Relaxed point defects in ZnSiAl4As6 (I-42d)

Each is one defect in a periodic cell, named by the atoms that it adds and removes. Nearby atoms may have rearranged, and its site needn't be the most stable one. Unless it was free, the lattice is the bulk crystal's, which may come from another functional.

Al in place of one Si atom (Al73As108Si17Zn18, charge -1), relaxed in r2SCAN:
216
Lattice="16.9603 0 0 0 16.9603 0 8.4801 8.4801 16.818" pbc="T T T"
Zn 0.001 0.001 0.001
Zn 5.653 0.001 0.001
Zn 11.307 0 0.001
Si 2.822 2.822 0.005
Si 8.48 2.835 -0.001
Zn -0.001 5.654 0.001
Zn 5.657 5.655 0.019
Si 2.835 8.48 0.001
Al 8.48 8.481 0.002
Si 14.124 8.48 0
Zn 0.001 11.308 0
Zn 11.307 11.309 0.018
Si 8.478 14.125 0
Si 14.137 14.138 0.004
As 1.452 1.43 1.359
As 7.111 1.435 1.357
As 12.766 1.435 1.359
As 4.189 4.211 1.354
As 9.844 4.227 1.362
As 15.501 4.217 1.358
As 7.075 7.049 1.4
As 1.457 7.088 1.357
As 12.753 7.094 1.362
As 4.207 9.865 1.362
As 9.887 9.913 1.398
As 15.503 9.871 1.355
As 1.458 12.743 1.359
As 7.115 12.733 1.363
As 12.773 12.75 1.355
As 4.194 15.524 1.357
As 9.848 15.525 1.356
As 15.508 15.531 1.358
Al 11.3 2.833 2.746
Al 5.659 14.128 2.746
Al 5.652 2.827 2.752
Al 16.957 2.827 2.751
Al 2.827 5.654 2.811
Al 8.445 5.651 2.819
Al 14.125 5.661 2.805
Al 5.653 8.445 2.759
Al 11.305 8.514 2.758
Al 16.959 8.48 2.75
Al 2.834 11.299 2.805
Al 8.515 11.309 2.818
Al 14.133 11.307 2.811
Al 11.307 14.133 2.752
Al 16.961 14.134 2.751
Al 2.825 16.958 2.811
Al 8.48 16.96 2.811
Al 14.135 16.963 2.811
As 7.016 4.219 4.227
As 12.672 4.24 4.204
As 18.326 4.236 4.205
As 4.268 7.065 4.226
As 9.939 7.067 4.197
As 15.595 7.064 4.206
As 7.02 9.893 4.196
As 12.692 9.893 4.224
As 18.325 9.895 4.206
As 4.288 12.719 4.203
As 9.944 12.741 4.227
As 15.594 12.723 4.205
As 7.017 15.547 4.206
As 12.677 15.548 4.203
As 18.327 15.545 4.208
As 4.283 18.371 4.204
As 9.943 18.372 4.206
As 15.593 18.375 4.208
Al 2.824 2.824 5.601
Al 14.129 2.829 5.599
Al 11.3 5.66 5.649
Al 8.479 8.48 5.587
Al 14.143 8.483 5.607
Al 19.777 8.478 5.608
Al 5.66 11.3 5.65
Al 2.83 14.131 5.599
Al 8.481 14.142 5.607
Al 14.135 14.136 5.601
Al 8.479 19.778 5.607
Al 5.649 5.65 5.66
Al 16.959 5.65 5.656
Al 11.31 11.309 5.659
Al 16.961 11.31 5.657
Al 5.65 16.96 5.657
Al 11.309 16.96 5.657
Al 16.96 16.96 5.66
As 7.11 7.047 7.05
As 12.764 7.045 7.049
As 4.196 9.916 7.05
As 9.85 9.913 7.05
As 4.194 4.259 7.054
As 9.853 4.261 7.051
As 15.502 4.261 7.052
As 18.408 7.042 7.056
As 15.512 9.918 7.056
As 7.107 12.699 7.051
As 12.765 12.701 7.054
As 18.418 12.699 7.053
As 4.197 15.567 7.054
As 9.852 15.574 7.056
As 15.505 15.569 7.056
As 7.108 18.346 7.056
As 12.763 18.352 7.054
As 18.415 18.351 7.056
Si 8.479 5.653 8.406
Si 14.131 5.657 8.408
Si 19.784 5.652 8.409
Zn 5.653 8.48 8.406
Zn 11.308 8.481 8.406
Zn 16.96 8.481 8.41
Si 8.481 11.308 8.405
Si 14.136 11.31 8.409
Si 19.789 11.305 8.41
Zn 5.655 14.133 8.411
Zn 11.308 14.134 8.409
Zn 16.961 14.133 8.413
Si 8.48 16.961 8.41
Si 14.133 16.962 8.414
Si 19.787 16.96 8.414
Zn 5.653 19.787 8.409
Zn 11.306 19.788 8.411
Zn 16.96 19.789 8.412
As 9.871 7.024 9.764
As 15.521 7.031 9.762
As 21.179 7.022 9.765
As 7.089 9.937 9.763
As 12.742 9.939 9.765
As 18.399 9.93 9.762
As 9.872 12.677 9.767
As 15.525 12.676 9.769
As 21.182 12.674 9.765
As 7.094 15.59 9.765
As 12.741 15.588 9.768
As 18.393 15.592 9.769
As 9.866 18.332 9.765
As 15.528 18.33 9.769
As 21.18 18.332 9.769
As 7.087 21.245 9.766
As 12.74 21.247 9.764
As 18.396 21.245 9.768
Al 16.957 5.663 11.211
Al 8.48 8.48 11.158
Al 14.13 8.481 11.162
Al 19.79 8.479 11.161
Al 11.309 11.31 11.22
Al 16.962 11.297 11.211
Al 22.615 11.306 11.219
Al 8.479 14.131 11.163
Al 14.14 14.14 11.169
Al 19.789 14.13 11.159
Al 5.661 16.959 11.213
Al 11.297 16.961 11.213
Al 16.959 16.961 11.232
Al 8.479 19.79 11.162
Al 14.131 19.791 11.159
Al 19.78 19.781 11.168
Al 11.304 22.615 11.218
Al 22.61 22.611 11.22
As 7.065 7.113 12.61
As 12.716 7.113 12.613
As 18.375 7.115 12.611
As 9.894 9.847 12.61
As 15.545 9.845 12.612
As 21.204 9.846 12.614
As 18.374 12.748 12.593
As 7.067 12.763 12.615
As 12.721 12.768 12.614
As 9.893 15.497 12.614
As 15.548 15.5 12.622
As 21.22 15.496 12.592
As 7.067 18.423 12.613
As 12.7 18.424 12.591
As 18.373 18.42 12.621
As 9.892 21.157 12.615
As 15.547 21.172 12.593
As 21.199 21.152 12.614
Al 8.481 11.305 14.009
Al 14.139 11.313 14.013
Al 19.785 11.308 14.008
Al 19.788 16.926 14
Al 8.479 16.96 14.009
Al 14.13 16.994 14
Al 8.477 22.615 14.007
Al 14.133 22.612 14.008
Al 19.779 22.607 14.013
Al 11.305 8.481 14.066
Al 16.96 8.48 14.067
Al 22.614 8.478 14.067
Al 11.313 14.139 14.074
Al 16.994 14.134 14.061
Al 22.612 14.133 14.067
Al 11.307 19.786 14.067
Al 16.926 19.786 14.06
Al 22.607 19.78 14.073
As 18.39 15.556 15.419
As 15.53 18.364 15.419
As 12.697 9.936 15.46
As 18.352 9.935 15.462
As 24.011 9.93 15.46
As 9.914 12.675 15.461
As 15.573 12.686 15.456
As 21.228 12.67 15.464
As 12.708 15.595 15.457
As 24.005 15.59 15.462
As 9.915 18.329 15.462
As 21.212 18.325 15.456
As 12.691 21.25 15.464
As 18.346 21.234 15.456
As 24.005 21.244 15.46
As 9.909 23.989 15.46
As 15.568 23.984 15.461
As 21.222 23.983 15.46
Si 22.617 11.302 16.813
Zn 19.784 14.136 16.801
Zn 14.135 19.784 16.801
Si 11.301 22.617 16.813

Zn in place of one Al atom (Al71As108Si18Zn19, charge -1), relaxed in r2SCAN:
216
Lattice="16.9603 0 0 0 16.9603 0 8.4801 8.4801 16.818" pbc="T T T"
Zn 0.001 0.001 0.001
Zn 5.653 0.001 0.001
Zn 11.307 0 0.001
Si 2.825 2.826 0
Si 14.131 2.829 -0.001
Zn 0.001 5.654 0.001
Si 14.136 8.484 -0.002
Zn 0 11.308 0.001
Si 2.828 14.132 -0.001
Si 14.134 14.135 0
As 1.457 1.434 1.36
As 7.111 1.432 1.36
As 12.764 1.435 1.359
As 4.195 4.218 1.356
As 9.85 4.217 1.354
As 15.503 4.219 1.358
As 1.456 7.088 1.361
As 7.111 7.088 1.355
As 12.766 7.088 1.356
As 4.194 9.873 1.354
As 9.849 9.871 1.354
As 15.505 9.873 1.36
As 1.457 12.742 1.359
As 7.11 12.744 1.356
As 12.765 12.742 1.357
As 4.196 15.526 1.358
As 9.849 15.528 1.359
As 15.504 15.527 1.359
Al 5.653 8.479 2.746
Al 11.306 8.481 2.746
Al 11.307 14.135 2.749
Al 5.652 2.826 2.75
Al 11.305 2.828 2.75
Al 16.958 2.826 2.754
Al 2.825 5.651 2.811
Al 8.479 5.653 2.805
Al 14.133 5.655 2.81
Al 16.96 8.481 2.751
Al 2.828 11.305 2.81
Al 8.481 11.307 2.806
Al 14.135 11.31 2.811
Al 5.655 14.133 2.751
Al 16.961 14.135 2.755
Al 2.827 16.959 2.815
Al 8.48 16.96 2.812
Al 14.134 16.962 2.814
As 7.019 4.241 4.203
As 12.672 4.241 4.201
As 18.327 4.239 4.207
As 4.287 7.067 4.202
As 9.94 7.067 4.201
As 15.594 7.069 4.203
As 7.02 9.893 4.2
As 12.673 9.894 4.201
As 18.328 9.891 4.204
As 4.287 12.719 4.202
As 9.941 12.719 4.202
As 15.593 12.722 4.208
As 7.022 15.546 4.203
As 12.672 15.545 4.203
As 18.325 15.548 4.206
As 4.288 18.375 4.204
As 9.938 18.374 4.202
As 15.595 18.372 4.206
Al 8.481 2.829 5.599
Al 14.13 2.827 5.601
Al 2.827 8.479 5.6
Al 8.48 8.48 5.596
Al 14.132 8.482 5.599
Al 2.829 14.134 5.602
Al 8.48 14.132 5.598
Al 14.139 14.143 5.608
Al 19.781 19.778 5.608
Al 5.651 5.652 5.657
Al 11.306 5.655 5.655
Al 16.957 5.654 5.658
Al 5.654 11.306 5.655
Al 11.309 11.307 5.656
Al 16.964 11.306 5.658
Al 5.655 16.959 5.656
Al 11.304 16.962 5.655
Al 16.96 16.96 5.67
As 15.501 4.266 7.046
As 7.109 7.046 7.049
As 12.761 7.047 7.049
As 4.199 9.914 7.049
As 9.85 9.915 7.05
As 18.417 12.695 7.049
As 4.207 15.567 7.041
As 9.85 15.566 7.049
As 7.11 18.355 7.05
As 12.753 18.353 7.042
As 4.197 4.26 7.05
As 9.852 4.263 7.051
As 18.418 7.044 7.051
As 15.502 9.917 7.05
As 7.11 12.698 7.05
As 12.763 12.699 7.05
As 15.501 15.574 7.06
As 18.419 18.347 7.059
Si 19.782 5.646 8.414
Si 8.481 5.655 8.408
Si 14.132 5.655 8.408
Zn 5.653 8.481 8.408
Zn 11.307 8.481 8.408
Zn 16.961 8.481 8.408
Si 8.48 11.307 8.408
Si 14.138 11.315 8.414
Si 19.788 11.308 8.41
Zn 5.652 14.135 8.408
Zn 11.314 14.14 8.413
Zn 16.982 14.151 8.42
Si 19.781 16.934 8.418
Si 8.48 16.961 8.408
Si 14.139 16.988 8.419
Zn 5.647 19.781 8.413
Zn 11.309 19.786 8.409
Zn 16.934 19.769 8.415
As 9.872 7.025 9.767
As 15.528 7.023 9.767
As 21.179 7.023 9.764
As 7.089 9.936 9.766
As 12.742 9.937 9.764
As 18.393 9.939 9.767
As 9.873 12.676 9.764
As 15.525 12.688 9.766
As 21.183 12.674 9.767
As 7.088 15.593 9.767
As 12.749 15.592 9.766
As 18.391 15.604 9.769
As 9.872 18.328 9.768
As 15.53 18.317 9.77
As 21.172 18.329 9.767
As 7.088 21.245 9.763
As 12.739 21.249 9.766
As 18.393 21.231 9.763
Al 19.775 14.153 11.133
Al 14.145 19.768 11.132
Al 22.615 5.656 11.219
Al 8.48 8.481 11.159
Al 14.135 8.481 11.16
Al 19.785 8.48 11.159
Al 11.305 11.305 11.219
Al 16.96 11.321 11.219
Al 22.611 11.307 11.217
Al 8.48 14.134 11.16
Al 14.144 14.149 11.185
Al 11.318 16.959 11.219
Zn 16.962 16.962 11.228
Al 22.603 16.962 11.219
Al 8.48 19.787 11.159
Al 19.776 19.774 11.184
Al 11.309 22.614 11.217
Al 16.959 22.6 11.217
As 7.069 7.116 12.613
As 12.722 7.113 12.615
As 18.372 7.112 12.61
As 9.892 9.844 12.613
As 15.549 9.848 12.611
As 21.199 9.847 12.615
As 7.065 12.767 12.615
As 12.712 12.76 12.609
As 18.376 12.779 12.61
As 9.893 15.5 12.612
As 15.545 15.502 12.617
As 21.194 15.502 12.613
As 7.067 18.42 12.612
As 12.728 18.42 12.612
As 18.378 18.419 12.616
As 15.545 21.141 12.61
As 9.895 21.154 12.613
As 21.209 21.161 12.609
Al 8.479 11.308 14.008
Al 14.132 11.311 14.006
Al 19.779 11.316 14.002
Al 14.146 16.938 13.994
Al 8.479 16.96 14.006
Al 19.774 16.983 13.995
Al 8.48 22.613 14.006
Al 14.14 22.604 14.001
Al 19.786 22.61 14.006
Al 11.308 8.48 14.066
Al 16.96 8.48 14.064
Al 22.612 8.48 14.067
Al 11.31 14.133 14.065
Al 16.936 14.146 14.053
Al 22.607 14.141 14.061
Al 11.313 19.78 14.06
Al 16.985 19.774 14.052
Al 22.611 19.788 14.065
As 12.699 9.936 15.46
As 18.354 9.934 15.46
As 24.005 9.936 15.461
As 9.914 12.677 15.462
As 15.57 12.673 15.463
As 21.22 12.679 15.46
As 12.694 15.592 15.462
As 18.351 15.59 15.452
As 24.007 15.588 15.461
As 9.912 18.333 15.461
As 15.57 18.331 15.451
As 21.226 18.328 15.463
As 12.699 21.241 15.46
As 18.35 21.247 15.463
As 24.006 21.244 15.46
As 9.915 23.983 15.461
As 15.565 23.985 15.46
As 21.221 23.984 15.461
Si 16.957 11.304 16.816
Zn 14.133 14.134 16.813
Zn 19.781 14.14 16.812
Si 11.304 16.957 16.816
Si 16.959 16.96 16.807
Zn 14.14 19.782 16.812
Zn 19.787 19.788 16.814
Si 16.962 22.617 16.816
